Relaxed crystal structures

CuAs2O6 (C2/m), relaxed in r2SCAN:
{"group": "C2/m", "cell": {"a": 4.89, "b": 8.124, "c": 4.526, "beta": 96.08}, "sites": [["Cu", "2a", 0, 0, 0], ["As", "4h", 0, 0.334, 0.5], ["O", "4i", 0.3878, 0, 0.723], ["O", "8j", 0.1623, 0.1807, 0.2749]]}

Cu3As5TeO18 (P321), relaxed in r2SCAN:
{"group": "P321", "cell": {"a": 8.405, "c": 4.564}, "sites": [["Cu", "3e", 0.3385, 0, 0], ["Te", "1b", 0, 0, 0.5], ["As", "2d", "1/3", "2/3", 0.4897], ["As", "3f", 0.6534, 0, 0.5], ["O", "6g", 0.4485, 0.8792, 0.2707], ["O", "6g", 0.4595, 0.2521, 0.2868], ["O", "6g", 0.0927, 0.8706, 0.2708]]}

Cu8As15TeO48 (C2), relaxed in r2SCAN:
{"group": "C2", "cell": {"a": 9.574, "b": 16.777, "c": 9.084, "beta": 89.17}, "sites": [["Cu", "4c", 0.0011, -0.003, 0.2561], ["Cu", "4c", 0.4993, 0, 0.2541], ["Cu", "4c", 0.255, 0.2493, 0.2562], ["Cu", "4c", 0.7454, 0.2506, 0.255], ["Te", "2a", 0, 0.1809, 0], ["As", "2a", 0, 0.6821, 0], ["As", "2a", 0, 0.8472, 0], ["As", "2a", 0, 0.3527, 0], ["As", "4c", 0.2516, 0.4304, 0.0009], ["As", "4c", 0.2585, 0.0942, -0.0015], ["As", "2b", 0, 0.1533, 0.5], ["As", "2b", 0, 0.6537, 0.5], ["As", "2b", 0, 0.8206, 0.5], ["As", "2b", 0, 0.3195, 0.5], ["As", "4c", 0.2491, 0.4038, 0.5002], ["As", "4c", 0.2501, 0.07, 0.4999], ["O", "4c", 0.182, 0.0133, 0.1092], ["O", "4c", 0.677, 0.0117, 0.1129], ["O", "4c", 0.4306, 0.2634, 0.1114], ["O", "4c", 0.9281, 0.2675, 0.1153], ["O", "4c", 0.9, 0.1027, 0.1118], ["O", "4c", 0.4096, 0.1062, 0.1083], ["O", "4c", 0.1556, 0.3567, 0.107], ["O", "4c", 0.6559, 0.3566, 0.1077], ["O", "4c", 0.909, 0.9225, 0.1156], ["O", "4c", 0.408, 0.9245, 0.1155], ["O", "4c", 0.1656, 0.1711, 0.1183], ["O", "4c", 0.6584, 0.1725, 0.1143], ["O", "4c", 0.1814, -0.0125, 0.6106], ["O", "4c", 0.6795, -0.0122, 0.6114], ["O", "4c", 0.4309, 0.2379, 0.6109], ["O", "4c", 0.9303, 0.2372, 0.6114], ["O", "4c", 0.9087, 0.0776, 0.615], ["O", "4c", 0.4087, 0.0783, 0.6147], ["O", "4c", 0.1594, 0.328, 0.6143], ["O", "4c", 0.6579, 0.3287, 0.6144], ["O", "4c", 0.906, 0.8949, 0.608], ["O", "4c", 0.4066, 0.8941, 0.6079], ["O", "4c", 0.1562, 0.1443, 0.6074], ["O", "4c", 0.6562, 0.1446, 0.6078]]}

Cu4As7TeO24 (C2), relaxed in r2SCAN:
{"group": "C2", "cell": {"a": 9.837, "b": 16.486, "c": 4.589, "beta": 95.42}, "sites": [["Cu", "2b", 0, -0.0056, 0.5], ["Cu", "2b", 0, 0.5, 0.5], ["Cu", "4c", 0.2594, 0.2518, 0.4961], ["Te", "2a", 0, 0.1661, 0], ["As", "2a", 0, 0.6673, 0], ["As", "2a", 0, 0.8327, 0], ["As", "2a", 0, 0.3381, 0], ["As", "4c", 0.251, 0.4162, -0.0005], ["As", "4c", 0.2583, 0.0801, -0.002], ["O", "4c", 0.1945, 0.0001, 0.217], ["O", "4c", 0.6916, -0.002, 0.2233], ["O", "4c", 0.4441, 0.2497, 0.2207], ["O", "4c", 0.9428, 0.2544, 0.228], ["O", "4c", 0.9123, 0.0877, 0.2326], ["O", "4c", 0.4202, 0.0899, 0.2228], ["O", "4c", 0.1672, 0.3411, 0.218], ["O", "4c", 0.6664, 0.341, 0.2227], ["O", "4c", 0.917, 0.908, 0.2215], ["O", "4c", 0.417, 0.9107, 0.224], ["O", "4c", 0.1757, 0.1579, 0.2263], ["O", "4c", 0.6659, 0.1581, 0.2204]]}

Cu4As7TeO24 (C2), relaxed in r2SCAN:
{"group": "C2", "cell": {"a": 9.841, "b": 16.483, "c": 7.041, "beta": 139.55}, "sites": [["Cu", "4c", 0.2495, 0.998, 0.5063], ["Cu", "2b", 0, 0.7539, 0.5], ["Cu", "2b", 0, 0.2516, 0.5], ["Te", "2a", 0, 0.1662, 0], ["As", "2a", 0, 0.6688, 0], ["As", "2a", 0, 0.8336, 0], ["As", "2a", 0, 0.3386, 0], ["As", "4c", 0.2515, 0.417, -0.0004], ["As", "4c", 0.259, 0.081, -0.0001], ["O", "4c", 0.3046, 0.001, 0.2181], ["O", "4c", 0.8021, 0.9989, 0.2222], ["O", "4c", 0.5545, 0.2507, 0.2209], ["O", "4c", 0.057, 0.2549, 0.2277], ["O", "4c", 0.0276, 0.0882, 0.2317], ["O", "4c", 0.5328, 0.091, 0.2236], ["O", "4c", 0.2762, 0.342, 0.2189], ["O", "4c", 0.7781, 0.3417, 0.222], ["O", "4c", 0.0284, 0.9094, 0.2221], ["O", "4c", 0.5286, 0.911, 0.2233], ["O", "4c", 0.2883, 0.1586, 0.2267], ["O", "4c", 0.777, 0.1592, 0.2203]]}

Cu4As7TeO24 (Pmm2), relaxed in r2SCAN:
{"group": "Pmm2", "cell": {"a": 6.298, "b": 6.325, "c": 8.81}, "sites": [["Cu", "1a", 0, 0, 0.995], ["Cu", "1d", 0.5, 0.5, -0.0028], ["Cu", "1c", 0.5, 0, 0.501], ["Cu", "1b", 0, 0.5, 0.4988], ["Te", "1a", 0, 0, 0.3325], ["As", "1a", 0, 0, 0.6763], ["As", "1d", 0.5, 0.5, 0.3298], ["As", "1d", 0.5, 0.5, 0.6662], ["As", "1c", 0.5, 0, 0.1597], ["As", "1c", 0.5, 0, 0.8269], ["As", "1b", 0, 0.5, 0.1627], ["As", "1b", 0, 0.5, 0.8278], ["O", "2e", 0.3153, 0, -0.0037], ["O", "2e", 0.3035, 0, 0.3194], ["O", "2e", 0.2945, 0, 0.6774], ["O", "2f", 0.1845, 0.5, -0.0035], ["O", "2f", 0.2011, 0.5, 0.3191], ["O", "2f", 0.2031, 0.5, 0.6755], ["O", "2h", 0.5, 0.3172, 0.4976], ["O", "2h", 0.5, 0.2945, 0.1766], ["O", "2h", 0.5, 0.2952, 0.8173], ["O", "2g", 0, 0.1865, 0.508], ["O", "2g", 0, 0.2093, 0.1712], ["O", "2g", 0, 0.206, 0.8208]]}
